Relaxed structures: amorphous SiO2/HfO2 with an oxide layer of 50% Al and 50% Ti

Each slab has the added oxide between SiO2 below and HfO2 above. Learned potentials melted, quenched and relaxed it. DFT then relaxed only its middle, for up to 12 steps.

A slab (Al4Hf24O110Si24Ti4), relaxed in r2SCAN:
166
Lattice="10.5 0 0 0 10.5 0 0 0 29" pbc="T T F"
O 3.696 0.195 5.423
O 1.957 2.213 5.461
O 0.95 10.071 5.51
O 6.264 9.827 5.624
O 7.103 7.134 5.797
O 8.821 9.131 5.806
Si 2.177 0.62 5.884
O 6.562 4.452 5.891
O 9.173 5.46 5.887
O 1.336 4.87 5.978
O 0.394 7.495 6.138
O 3.919 3.954 6.236
Si 5.102 0.3 6.28
Si 2.313 3.588 6.327
Si 7.601 5.665 6.334
Si 7.304 8.705 6.252
Si 10.387 9.056 6.294
O 5.554 1.892 6.4
Si 0.138 5.901 6.488
Si 5.445 3.518 6.694
O 2.238 0.575 7.492
O 10.259 9.547 7.837
O 4.855 10.169 7.764
O 2.057 3.175 7.875
O 6.982 8.707 7.865
O 7.612 5.646 7.956
O 0.058 5.784 8.103
O 5.776 3.847 8.284
Si 1.889 1.726 8.559
Si 5.565 8.991 8.63
O 4.657 7.613 8.669
O 0.335 1.472 8.956
Si 6.919 4.729 9.088
Si 10.296 10.442 9.166
O 3.204 1.641 9.506
Si 9.834 5.324 9.584
O 8.726 0.194 9.695
O 8.455 4.317 9.678
O 5.9 0.416 9.885
O 6.104 5.701 10.096
Si 5.232 7.084 10.1
O 6.029 8.521 10.228
O 0.781 9.716 10.248
Si 4.307 0.762 10.31
O 0.562 4.608 10.425
O 9.38 6.652 10.484
Si 7.433 0.465 10.674
O 3.462 9.916 10.654
O 3.906 6.83 10.959
O 7.326 1.954 11.301
O 3.036 3.892 11.312
Si 1.976 9.791 11.349
O 4.478 1.632 11.625
Si 1.549 4.488 11.718
O 7.646 9.979 11.931
Si 8.833 6.732 12.033
Si 4.135 3.104 12.183
O 2.125 8.459 12.249
O 1.628 0.593 12.287
Si 3.035 7.094 12.271
O 7.312 7.351 12.255
O 5.624 3.722 12.403
O 1.9 5.94 12.358
Si 6.846 2.612 12.725
O 9.143 5.369 12.746
O 0.928 3.492 12.867
O 9.402 8.074 12.977
Si 7.792 8.766 12.975
O 4.163 7.196 13.422
O 8.153 3.105 13.455
O 3.374 2.684 13.595
O 6.086 1.568 13.737
Ti 1.69 1.683 13.721
Hf 9.685 4.103 14.188
O 7.277 9.219 14.4
O 0.152 2 14.69
O 0.268 5.844 14.711
O 2.833 0.483 14.808
Ti 4.594 1.603 14.78
Si 4.602 6.578 14.874
Ti 10.33 7.967 14.909
O 10.399 9.774 14.906
O 6.008 5.84 15.11
O 3.409 5.552 15.192
O 5.144 0.038 15.722
Al 9.986 0.712 15.748
O 1.507 7.883 15.836
O 4.515 7.987 15.794
Al 3.594 9.591 15.767
Al 6.928 10.208 15.821
O 4.755 2.855 15.937
O 8.572 4.31 15.907
O 8.258 0.943 16.008
O 8.996 7.613 15.985
Hf 1.671 5.703 16.069
Al 7.054 5.256 16.41
O 1.404 3.74 16.506
O 10.414 1.336 17.415
O 6.853 9.258 17.384
O 3.066 9.493 17.447
Hf 8.313 2.587 17.531
O 6.761 3.881 17.533
O 6.763 6.703 17.512
O 0.351 6.362 17.593
O 3.131 6.747 17.669
O 6.589 1.402 17.774
O 10.212 9.119 17.8
O 3.021 1.864 17.882
Hf 5.008 2.717 17.939
Hf 5.08 7.871 17.923
Hf 8.451 7.967 17.942
Hf 1.49 8.146 18.022
Ti 1.268 2.817 18.066
O 9.787 3.681 18.452
O 4.498 4.276 18.881
O 4.957 9.538 19.142
Hf 10.181 0.136 19.247
Hf 3.166 0.303 19.212
O 1.661 4.268 19.175
Hf 6.706 0.106 19.276
Hf 10.342 5.417 19.279
Hf 3.253 5.616 19.356
O 8.384 9.463 19.447
O 8.493 1.537 19.483
O 8.803 6.73 19.487
O 1.526 9.583 19.486
O 4.923 1.525 19.707
O 1.299 1.568 19.69
O 4.789 6.963 19.669
O 1.457 6.869 19.752
O 3.2 0.409 21.365
O 6.704 0.409 21.365
O 10.203 0.408 21.366
O 3.207 5.66 21.365
O 6.709 5.659 21.361
O 10.204 5.658 21.364
O 3.208 2.936 21.565
O 6.71 2.938 21.562
O 10.207 2.937 21.563
O 3.207 8.188 21.559
O 6.706 8.187 21.556
O 10.207 8.186 21.559
Hf 4.959 1.826 21.849
Hf 1.457 7.075 21.846
Hf 4.956 7.075 21.845
Hf 8.456 7.075 21.844
Hf 1.456 1.825 21.851
Hf 8.457 1.824 21.851
Hf 6.71 4.414 22.949
Hf 3.205 9.662 22.95
Hf 6.705 9.659 22.948
Hf 10.205 9.661 22.949
Hf 3.208 4.41 22.951
Hf 10.207 4.41 22.951
O 1.454 0.456 23.323
O 4.954 0.457 23.321
O 8.455 0.457 23.326
O 1.458 5.706 23.32
O 4.959 5.707 23.319
O 8.457 5.71 23.322
O 1.456 3.264 23.379
O 4.96 3.267 23.376
O 8.458 3.268 23.376
O 1.456 8.515 23.372
O 4.957 8.515 23.372
O 8.454 8.516 23.368

A slab (Al4Hf24O110Si24Ti4), relaxed in r2SCAN:
166
Lattice="10.5 0 0 0 10.5 0 0 0 29" pbc="T T F"
O 8.274 3.358 5.429
O 6.327 1.685 5.511
O 5.627 4.313 5.745
O 10.084 5.055 5.839
O 4.597 10.316 5.871
O 1.891 0.118 5.97
Si 6.782 3.162 6.001
O 0.167 2.249 6.144
Si 9.652 3.538 6.285
O 1.067 7.062 6.291
O 9.02 7.674 6.311
O 9.786 10.264 6.27
Si 5.993 0.391 6.439
O 7.184 9.766 6.373
O 3.271 8.268 6.511
O 3.303 5.57 6.586
Si 10.114 6.482 6.649
Si 3.222 9.884 6.591
Si 0.534 0.724 6.673
Si 8.67 9.215 6.801
Si 4.653 4.762 7.01
Si 2.508 6.942 7.003
O 6.888 3.154 7.629
O 4.352 3.371 7.847
O 9.363 3.619 7.869
O 5.704 0.952 7.962
O 5.41 5.811 7.976
O 3.261 10.345 8.143
O 9.987 6.098 8.241
O 0.81 0.624 8.303
Si 5.638 2.513 8.435
O 8.748 9.251 8.423
O 2.224 7.022 8.595
Si 9.175 4.836 8.907
O 6.569 7.898 8.921
Si 2.168 0.381 9.192
O 7.698 5.417 9.171
Si 6.348 6.304 9.176
Si 7.647 8.941 9.56
O 6.037 2.414 10
O 2.345 1.724 10.063
Si 1.667 7.249 10.114
O 7.054 10.335 10.078
O 9.679 4.146 10.297
O 0.712 6.027 10.435
O 2.537 9.733 10.361
O 5.484 6.132 10.536
O 0.551 8.397 10.553
O 8.395 8.099 10.721
Si 6.212 0.998 10.842
O 4.673 0.544 10.948
O 1.851 3.95 11.141
O 2.917 6.985 11.118
Si 0.427 4.689 11.174
O 4.835 8.553 11.432
Si 3.784 9.806 11.421
Si 2.006 2.385 11.507
Si 4.489 6.977 11.475
Si 9.771 8.279 11.554
O 0.571 1.937 12.12
O 6.824 1.185 12.289
O 9.922 6.946 12.486
O 9.521 9.495 12.58
O 3.116 2.258 12.677
O 10.409 4.629 12.754
O 4.734 6.339 12.941
O 3.265 10.031 12.934
Al 10.157 2.864 13.228
Si 9.726 6.062 13.827
O 8.619 2.383 13.867
Al 7.203 1.333 13.959
Hf 3.609 1.056 14.138
Al 8.861 9.164 14.123
O 8.661 4.97 14.437
O 5.536 1.929 14.513
Si 4.778 6.325 14.528
O 8.797 7.408 14.612
O 7.411 10.094 14.635
O 0.224 3.172 14.864
O 5.562 4.983 15.149
O 0.384 6.276 15.059
O 5.862 7.439 15.116
O 3.335 6.45 15.162
O 1.972 0.93 15.348
O 10.217 9.271 15.273
O 4.472 9.992 15.356
Ti 8.876 3.567 15.594
O 3.508 2.942 15.662
Ti 5.201 3.25 15.783
Ti 5.952 9.328 15.858
O 7.575 2.166 15.996
Al 1.904 6.223 16.062
Ti 9.89 7.627 16.246
Hf 1.34 2.719 16.454
Hf 1.131 10.028 16.483
Hf 6.705 6.401 16.787
O 1.506 7.854 16.818
O 1.861 4.692 16.939
O 7.88 4.729 16.93
O 8.227 7.757 17.034
O 6.311 0.235 17.249
O 9.96 3.467 17.164
O 0.211 1.068 17.262
Si 7.001 1.692 17.438
O 5.734 8.358 17.473
O 5.843 2.862 17.644
O 5.264 5.607 17.807
O 9.948 9.223 17.809
O 10.127 6.348 17.948
O 2.393 10.019 18.102
O 2.406 2.516 18.218
O 8.093 1.441 18.579
Hf 9.241 4.596 18.676
O 2.842 6.312 18.7
Hf 2.319 8.103 18.907
Hf 9.675 0.346 19.03
Hf 2.358 4.463 18.988
Hf 9.074 7.695 19.04
O 7.691 6.177 19.067
Hf 5.74 9.729 19.061
Hf 5.958 4.472 19.192
O 4.616 0.822 19.318
Hf 2.663 1.001 19.455
O 0.52 4.037 19.624
O 7.714 9.132 19.609
O 7.714 3.65 19.673
O 4.15 3.765 19.719
O 4.121 8.674 19.689
O 0.536 8.336 19.766
O 0.678 1.092 19.895
O 2.394 4.926 21.297
O 5.896 4.931 21.298
O 9.387 4.931 21.299
O 2.394 10.175 21.292
O 5.895 10.179 21.294
O 9.386 10.18 21.294
O 2.398 2.4 21.488
O 5.899 2.402 21.494
O 9.397 2.404 21.491
O 2.397 7.649 21.49
O 5.897 7.652 21.494
O 9.396 7.652 21.492
Hf 0.648 3.515 21.78
Hf 4.148 3.516 21.779
Hf 7.647 3.52 21.782
Hf 0.647 8.764 21.776
Hf 4.149 8.765 21.777
Hf 7.646 8.769 21.779
Hf 2.397 0.928 22.875
Hf 5.898 0.929 22.879
Hf 9.396 0.93 22.878
Hf 2.397 6.179 22.88
Hf 5.898 6.18 22.883
Hf 9.396 6.181 22.883
O 0.645 10.134 23.245
O 4.146 10.134 23.248
O 0.649 2.075 23.304
O 4.147 2.075 23.305
O 7.648 2.077 23.306
O 0.646 4.885 23.251
O 4.147 4.884 23.253
O 7.645 4.887 23.261
O 0.648 7.327 23.305
O 4.146 7.327 23.307
O 7.648 7.328 23.308
O 7.645 10.136 23.255

A slab (Al4Hf24O110Si24Ti4), relaxed in r2SCAN:
166
Lattice="10.5 0 0 0 10.5 0 0 0 29" pbc="T T F"
O 10.432 10.447 5.155
O 2.629 0.649 5.255
O 0.204 5.222 5.253
O 7.85 9.579 5.278
O 0.784 2.546 5.433
O 2.8 4.302 5.372
O 8.093 5.905 5.444
O 5.471 4.987 5.484
O 6.049 7.687 5.637
O 9.876 7.841 5.606
Si 1.084 0.961 5.736
O 5.212 10.276 5.652
Si 1.238 4.073 5.834
Si 9.383 9.387 5.848
O 4.524 2.376 5.968
Si 6.55 6.152 5.951
Si 9.622 6.257 5.953
Si 6.425 9.243 6.035
Si 4.026 0.804 6.124
Si 4.257 4.004 6.067
O 1.032 0.646 7.324
O 1.184 4.244 7.446
O 6.723 6.075 7.545
O 9.28 9.691 7.453
O 4.113 4.438 7.625
O 9.85 6.064 7.572
O 6.734 9.429 7.638
O 3.598 0.367 7.657
Si 2.177 0.593 8.446
Si 8.024 10.09 8.401
O 7.815 1.216 8.492
Si 0.467 5.274 8.466
O 5.628 2.714 8.771
Si 6.25 6.447 9.038
Si 4.678 3.986 9.065
O 1.558 6.308 9.068
O 5.076 7.579 9.204
O 2.257 1.964 9.256
O 1.382 10.044 9.453
Si 6.881 2.02 9.564
O 10.278 4.507 9.688
O 5.611 5.119 9.662
O 8.903 9.743 9.793
O 7.413 6.778 10.138
O 3.587 3.814 10.243
Si 0.001 9.62 10.289
O 7.778 3.088 10.371
Si 1.494 6.992 10.546
O 6.274 0.966 10.624
O 0.285 8.052 10.585
Si 2.549 2.66 10.668
Si 4.512 7.903 10.714
O 2.941 7.605 10.877
O 4.766 9.46 11.037
Si 0.256 4.48 11.239
O 1.262 3.238 11.426
O 1.062 5.835 11.608
O 3.16 1.609 11.696
Si 6.903 6.471 11.687
O 0.083 10.404 11.72
O 5.384 7.045 11.781
Si 5.82 10.445 11.768
Si 7.953 3.668 11.885
O 9.456 4.263 12.129
O 6.955 4.92 12.07
O 7.104 9.71 12.396
O 7.868 7.255 12.722
O 5.048 0.605 13.026
O 7.689 2.548 12.97
Si 3.514 1.099 13.169
Si 7.752 8.692 13.447
Ti 0.406 10.17 13.513
O 2.452 0.002 13.688
O 9.205 9.13 13.993
O 3.618 2.201 14.356
O 1.036 8.724 14.462
O 0.001 1.001 14.643
Al 7.706 2.461 14.676
O 5.82 5.852 14.786
O 6.819 8.433 14.815
O 7.131 0.791 14.977
O 3.273 4.711 15.163
O 6.199 3.178 15.336
O 8.814 6.521 15.422
O 3.302 7.719 15.415
O 9.054 3.257 15.466
Al 7.064 6.744 15.531
Al 2.642 3.08 15.587
Hf 2.692 9.482 15.71
O 4.701 10.349 15.712
Ti 5.13 1.673 15.766
Hf 10.101 8.184 15.832
O 0.981 3.615 15.929
Al 2.642 6.203 15.905
O 0.874 6.417 16.028
Ti 6.722 9.976 16.128
Hf 5.161 4.758 16.211
Hf 9.919 4.952 16.173
Ti 0.046 1.903 16.297
O 2.052 1.399 16.447
O 8.407 9.281 16.608
O 4.036 2.801 16.836
O 0.859 9.473 16.779
O 6.765 5.951 17.145
O 6.245 1.269 17.213
O 9.1 1.353 17.227
O 3.639 5.732 17.348
O 6.264 9.106 17.839
O 3.045 9.175 17.781
O 9.241 4.927 17.97
O 9.889 7.822 17.994
O 0.575 2.333 18.292
Hf 2.574 1.802 18.447
O 5.635 4.16 18.573
Hf 8.298 8.874 18.608
Hf 1.083 8.86 18.73
Hf 7.562 5.156 18.898
O 4.387 0.887 19.044
Hf 6.044 2.093 19.019
Hf 4.629 9.169 18.96
Hf 9.435 1.611 19.169
O 9.754 10.098 19.247
Hf 4.018 5.465 19.265
O 4.683 7.27 19.337
O 7.891 3.082 19.431
O 2.825 3.615 19.386
O 1.928 7.184 19.404
O 1.817 0.204 19.485
O 7.391 0.497 19.481
O 7.713 7.131 19.621
O 5.623 9.179 20.835
O 0.331 1.912 21.009
O 5.686 5.494 20.978
O 0.53 8.841 21.112
O 2.987 8.94 21.144
O 5.799 1.974 21.201
O 0.601 5.367 21.157
O 3.064 5.478 21.203
O 3.004 1.822 21.289
Hf 6.991 0.135 21.437
Hf 2.164 3.686 21.431
Hf 1.957 7.14 21.45
Hf 1.876 0.136 21.514
O 8.259 5.179 21.493
Hf 7.2 7.005 21.62
O 8.235 9.03 21.664
O 8.31 1.546 22.089
Hf 7.111 3.484 22.579
Hf 4.474 8.913 22.558
Hf 9.838 5.364 22.677
Hf 4.594 5.614 22.712
Hf 9.896 8.706 22.715
Hf 4.526 1.727 22.811
Hf 10.071 2.027 22.81
O 3.75 3.691 22.881
O 0.835 3.69 22.957
O 0.644 7.116 23.019
O 3.331 7.231 23.048
O 5.823 7.443 22.994
O 5.769 10.45 23.007
O 3.22 0.073 23.12
O 8.704 7.056 23.138
O 0.242 0.101 23.163
O 8.922 3.636 23.519
O 6.282 4.969 23.499
O 6.052 2.417 23.819

A slab (Al4Hf24O110Si24Ti4), relaxed in r2SCAN:
166
Lattice="10.5 0 0 0 10.5 0 0 0 29" pbc="T T F"
O 8.019 7.15 5.398
O 6.321 9.27 5.503
O 5.318 6.712 5.649
O 4.869 4.063 5.79
O 8.17 0.663 5.853
O 5.598 1.404 6.025
O 0.346 6.641 6.045
Si 6.573 7.713 5.976
O 3.066 2.214 6.203
Si 6.651 0.181 6.29
O 2.818 5.676 6.296
O 0.367 1.914 6.441
Si 4.449 5.534 6.39
Si 9.285 6.987 6.436
Si 4.62 2.615 6.523
O 8.524 3.012 6.622
Si 9.27 1.555 6.718
O 1.88 10.378 6.768
Si 1.857 1.486 7
Si 1.638 6.504 7.047
O 9.398 8.479 7.089
O 8.886 5.684 7.319
O 2.342 7.92 7.367
O 6.735 7.722 7.596
Si 8.494 4.187 7.735
O 6.513 10.289 7.888
O 9.37 0.597 8.041
O 4.791 5.529 7.986
Si 1.972 9.331 8.002
O 4.869 2.918 8.124
Si 9.541 9.507 8.345
O 7.057 4.287 8.435
O 1.124 5.967 8.513
O 2.27 1.735 8.588
Si 6.81 8.898 8.706
O 9.59 3.572 8.763
Si 5.484 4.293 8.78
O 0.569 9.319 8.838
O 3.149 9.835 8.994
O 8.316 9.046 9.338
Si 3.101 0.805 9.674
O 5.619 8.552 9.72
O 4.648 1.021 10.096
Si 1.382 5.972 10.136
Si 9.902 3.624 10.344
O 5.25 4.444 10.354
O 2.943 5.613 10.429
O 0.308 4.907 10.703
O 0.236 2.315 10.751
O 1.119 7.321 10.996
O 2.285 0.869 11.072
O 8.549 3.557 11.211
Si 4.343 5.456 11.236
Si 4.925 8.406 11.179
O 6.88 1.489 11.373
Si 5.423 0.781 11.511
O 5.17 6.827 11.549
O 3.338 8.558 11.463
Si 1.322 1.888 11.835
O 5.604 9.69 11.931
Si 7.632 2.657 12.194
Si 1.946 8.089 12.186
O 2.098 3.163 12.479
O 4.564 1.491 12.637
O 4.048 4.777 12.656
O 1.116 9.367 12.703
O 6.625 3.715 12.886
O 0.599 1.287 13.163
O 8.45 1.966 13.436
Si 3.041 3.904 13.527
O 2.189 7.214 13.529
O 10.249 3.977 14.082
Al 4.236 1.256 14.277
Ti 1.249 10.257 14.3
Ti 9.926 2.275 14.425
Ti 6.732 4.628 14.435
O 2.936 0.131 14.633
O 3.799 2.96 14.669
O 2.401 4.839 14.724
O 8.076 5.806 14.665
O 5.217 5.426 14.945
Al 1.96 6.544 15.102
O 5.615 0.876 15.214
O 8.317 9.73 15.305
O 0.448 1.083 15.536
O 0.443 8.958 15.453
Hf 9.502 4.946 15.673
O 7.107 3.57 15.853
O 0.417 6.294 15.989
Hf 4.015 4.638 16.149
Si 9.524 9.187 16.197
Hf 6.554 10.067 16.208
O 9.657 2.994 16.346
O 3.217 6.557 16.404
O 6.215 8.065 16.425
O 9.021 7.87 17.075
Al 6.678 2.482 17.17
O 7.473 0.931 17.356
O 4.883 2.938 17.384
Hf 0.242 1.647 17.471
O 9.759 10.249 17.471
O 2.002 2.769 17.623
O 8.733 5.49 17.673
O 5.195 5.573 17.73
Hf 6.96 6.949 17.745
O 5.024 0.016 17.826
O 1.878 0.309 17.821
O 1.708 5.427 18.025
Hf 0.127 6.849 18.146
Hf 3.54 1.446 18.213
Al 3.338 6.787 18.237
O 1.907 7.891 18.414
O 7.038 3.256 18.774
O 4.528 8.015 18.894
O 10.303 3.118 19.023
O 7.108 8.533 18.956
Hf 8.624 9.908 19.246
Hf 1.718 4.03 19.313
Hf 5.222 4.289 19.309
Hf 8.682 4.316 19.34
Hf 1.441 9.597 19.344
O 10.175 8.433 19.403
Ti 5.321 9.528 19.38
O 3.567 2.965 19.617
O 3.514 5.599 19.725
O 3.452 0.132 19.814
O 10.409 0.501 19.762
O 6.928 5.627 19.758
O 10.346 5.631 19.791
O 6.903 0.315 19.881
O 1.68 4.44 21.429
O 5.175 4.441 21.432
O 8.685 4.444 21.431
O 1.675 9.691 21.424
O 5.185 9.692 21.425
O 8.68 9.693 21.424
O 1.684 1.719 21.612
O 5.178 1.72 21.617
O 8.681 1.719 21.618
O 1.681 6.965 21.622
O 5.18 6.967 21.619
O 8.678 6.968 21.62
Hf 3.43 0.602 21.903
Hf 6.929 0.602 21.906
Hf 10.431 0.6 21.904
Hf 3.43 5.848 21.914
Hf 10.429 5.849 21.914
Hf 6.929 5.852 21.911
Hf 1.682 3.184 23.01
Hf 5.179 3.184 23.012
Hf 8.683 3.184 23.011
Hf 1.68 8.435 23.009
Hf 5.181 8.436 23.008
Hf 8.68 8.439 23.009
O 3.43 2.032 23.438
O 6.929 2.038 23.433
O 10.433 2.035 23.431
O 3.425 4.475 23.388
O 6.93 4.478 23.382
O 10.434 4.477 23.389
O 3.432 7.285 23.44
O 6.928 7.288 23.438
O 10.428 7.287 23.437
O 3.427 9.726 23.371
O 6.932 9.731 23.38
O 10.429 9.729 23.379

A slab (Al4Hf24O110Si24Ti4), relaxed in r2SCAN:
166
Lattice="10.5 0 0 0 10.5 0 0 0 29" pbc="T T F"
O 5.676 0.878 5.265
O 5.989 3.707 5.397
O 4.788 8.552 5.481
O 7.83 5.786 5.672
O 5.156 6.067 6.027
Si 5.959 2.256 6.147
O -0.001 6.681 6.12
Si 5.198 10.013 6.084
Si 6.423 5.077 6.173
O 2.629 6.923 6.159
Si 4.192 7.309 6.387
O 2.158 2.069 6.541
O 1.403 4.589 6.536
Si 8.938 6.659 6.527
O 8.448 8.192 6.52
O 8.978 0.225 6.755
O 7.445 2.252 6.77
O 3.774 10.405 6.753
Si 1.363 6.176 6.859
O 10.113 2.678 7.063
O 6.44 9.789 7.105
O 4.737 2.256 7.247
Si 1.163 3.161 7.223
Si 3.377 1.341 7.337
Si 8.029 9.513 7.313
Si 8.837 1.728 7.367
O 6.666 4.734 7.767
O 8.926 6.031 8.038
O 4.245 7.67 7.984
O 1.363 6.406 8.487
O 6.693 7.176 8.608
Si 7.486 5.762 8.721
O 2.813 1.052 8.834
O 1.645 3.34 8.778
O 8.263 9.516 8.923
O 8.643 1.626 8.975
Si 5.213 7.354 9.225
O 4.162 6.12 9.742
Si 2.499 6.584 9.739
Si 2.409 2.359 9.8
Si 8.626 0.239 9.918
O 5.368 8.602 10.249
O 3.646 3.265 10.324
O 7.564 5.511 10.315
O 2.768 8.086 10.292
O 10.07 10.469 10.626
O 1.551 5.812 10.831
O 7.385 0.046 10.986
O 1.507 2.034 11.117
Si 6.497 9.213 11.356
O 0.334 8.062 11.463
O 7.541 7.952 11.556
Si 7.964 6.359 11.668
Ti 3.583 8.926 11.745
Si 0.475 9.635 11.712
O 5.656 3.765 11.83
Si 4.059 3.86 11.779
O 2.071 9.997 11.839
O 9.531 6.009 11.911
Si 0.561 6.523 11.908
O 3.668 5.336 12.303
O 5.304 9.593 12.379
Si 1.715 2.435 12.69
O 3.23 2.933 12.853
O 7.175 5.818 12.96
O 0.549 3.5 13.132
O 3.41 7.74 13.073
O 10.286 9.916 13.169
O 8.327 3.108 13.286
O 1.325 6.267 13.338
Ti 6.554 3.578 13.387
Si 2.978 6.205 13.493
O 1.504 1.284 13.794
O 5.801 2.083 13.848
Ti 9.723 3.395 14.341
Si 0.383 0.286 14.373
O 9.075 5.203 14.733
Al 7.403 5.963 14.703
O 9.641 1.286 14.913
O 6.165 4.702 14.95
O 3.472 5.674 14.921
O 7.212 10.473 15.431
O 3.933 0.065 15.458
Hf 5.496 1.162 15.555
O 0.98 10.019 15.616
Si 8.361 0.947 15.942
Al 4.646 4.776 15.909
O 7.363 7.215 15.857
O 0.155 3.658 16.123
O 7.586 2.376 16.15
O 4.352 2.978 16.152
Ti 10.109 5.516 16.257
Al 2.501 10.36 16.362
O 0.436 6.998 16.557
O 8.956 0.666 17.442
O 4.886 5.859 17.384
O 2.25 1.249 17.526
O 8.819 5.712 17.495
O 5.666 1.037 17.704
O 2.704 9.221 17.69
Hf 7.555 7.548 17.773
O 5.774 8.633 17.937
O 2.259 3.814 17.96
O 9.33 8.46 18.047
Hf 3.963 2.498 18.146
Hf 0.613 2.585 18.06
O 5.781 3.536 18.113
Hf 3.975 7.57 18.236
Hf 7.392 2.341 18.26
O 9.209 3.241 18.261
O 2.147 6.825 18.301
Al 0.47 7.566 18.324
O 0.43 0.912 19.294
O 7.288 6.195 19.307
Hf 9.217 10.097 19.307
Hf 9.066 4.916 19.41
Hf 5.63 5.028 19.424
O 0.174 6.135 19.412
Hf 5.747 10.157 19.351
Hf 2.246 10.319 19.374
O 3.947 0.944 19.535
Hf 2.164 5.176 19.474
O 7.494 0.864 19.593
O 0.625 8.873 19.719
O 0.564 3.673 19.843
O 4.047 6.256 19.793
O 7.492 8.911 19.813
O 3.921 3.701 19.855
O 7.406 3.684 19.932
O 3.985 8.916 19.868
O 2.224 4.809 21.51
O 5.721 4.813 21.509
O 9.215 4.813 21.51
O 2.223 10.06 21.511
O 5.722 10.063 21.511
O 9.215 10.065 21.512
O 2.227 2.284 21.702
O 5.727 2.286 21.707
O 9.227 2.288 21.707
O 2.228 7.534 21.703
O 5.728 7.537 21.708
O 9.226 7.538 21.707
Hf 0.477 3.4 21.994
Hf 3.977 3.401 21.994
Hf 7.475 3.403 21.997
Hf 0.477 8.65 21.995
Hf 3.978 8.651 21.995
Hf 7.476 8.654 21.999
Hf 2.227 0.815 23.094
Hf 5.727 0.816 23.097
Hf 9.226 0.817 23.096
Hf 2.227 6.064 23.093
Hf 5.727 6.064 23.096
Hf 9.226 6.067 23.095
O 0.479 1.962 23.52
O 3.975 1.963 23.521
O 7.478 1.966 23.523
O 0.474 4.771 23.462
O 3.977 4.77 23.466
O 7.472 4.774 23.469
O 0.479 7.212 23.52
O 3.976 7.212 23.521
O 7.478 7.215 23.523
O 0.474 10.021 23.464
O 3.977 10.021 23.467
O 7.472 10.024 23.471
